Monoclinic BaBi2S3O3 from first principles

This crystal was derived from BaBi2O6 (P-31m; itself a constructed crystal) by replacing 50% of the O by S in an ordered pattern.

The geometry is from HSE06 (our DFT code, 420 eV cutoff) under symmetry constraints. Single-point runs followed with G0W0@HSE06 (VASP). Values from r2SCAN (our DFT code) follow a separate relaxation.

Computing times, on virtual CPUs of a shared AMD EPYC server
Method | k-points | One run
HSE06 (our DFT code) | 6×6×5 | 2.4 min on 4 CPUs
HSE06 (VASP) | 3×3×3 | not given
r2SCAN (our DFT code) | 6×6×5 | 2 min on 1 CPU
r2SCAN+D3(BJ) (VASP) | 6×6×5 | not given
TASK (VASP) | 6×6×5 | not given
HISS (our DFT code) | 3×3×3 | 62 s on 1 CPU
G0W0@HSE06 (VASP) | 3×3×2 | not given
evGW@r2SCAN (VASP) | 3×3×2 | not given
One run is the wall time to compute the 9-atom cell from scratch, at fixed geometry with those k-points, plus any analysis of its bands, orbitals and charges, which differs between methods. Semilocal runs correct the energies, forces and stresses of HSE06 (VASP) for a coarse k-mesh, and a single run's time leaves them out.

An atom moved by 0.8 Å as the cell relaxed, so its bonds may not be those that it was built with. The G0W0@HSE06 gap is rough, as its basis and k-mesh aren't fully converged. Spin-orbit coupling is left out of the properties listed below, though the crystal holds Bi. The formation energy's elemental references include the S8 molecule.

The crystal is monoclinic, Cm (No. 8), with a = 6.244 Å, b = 10.221 Å, c = 6.190 Å, β = 94.2°. Its sites are O 2a (0.644, 0, 0.653), 4b (0.307, 0.3059, 0.316); S 2a (0.390, 0, 0.208), 4b (0.214, 0.1759, 0.752); Ba 2a (0.873, 0, 0.025); Bi 4b (0.026, 0.3285, 0.489).

At 0 K, PBEsol in our DFT code finds no imaginary vibration at the zone centre.

Method | Band gap (eV) | Formation energy (eV/atom) | Volume per atom (Å³) | Harmonic-mean electron mass (m_e)
HSE06 | 1.18 | −0.821 | 21.89 | n/a
G0W0@HSE06 | 1.74 | n/a | n/a | n/a
r2SCAN | 0.56 | −0.978 | 22.04 | 0.258

In HSE06 the gap is indirect; the conduction edge is mainly Bi s, S p and O p. evGW@r2SCAN tends to overestimate gaps. The self-consistent evGW@r2SCAN in the program VASP gives a band gap of 1.76 eV. TASK in the program VASP disagrees on the harmonic-mean electron mass, giving 0.352 m_e. Local-orbital PBEsol+D3(BJ) in the program SIESTA has no result, as its relaxation didn't settle in 14 steps.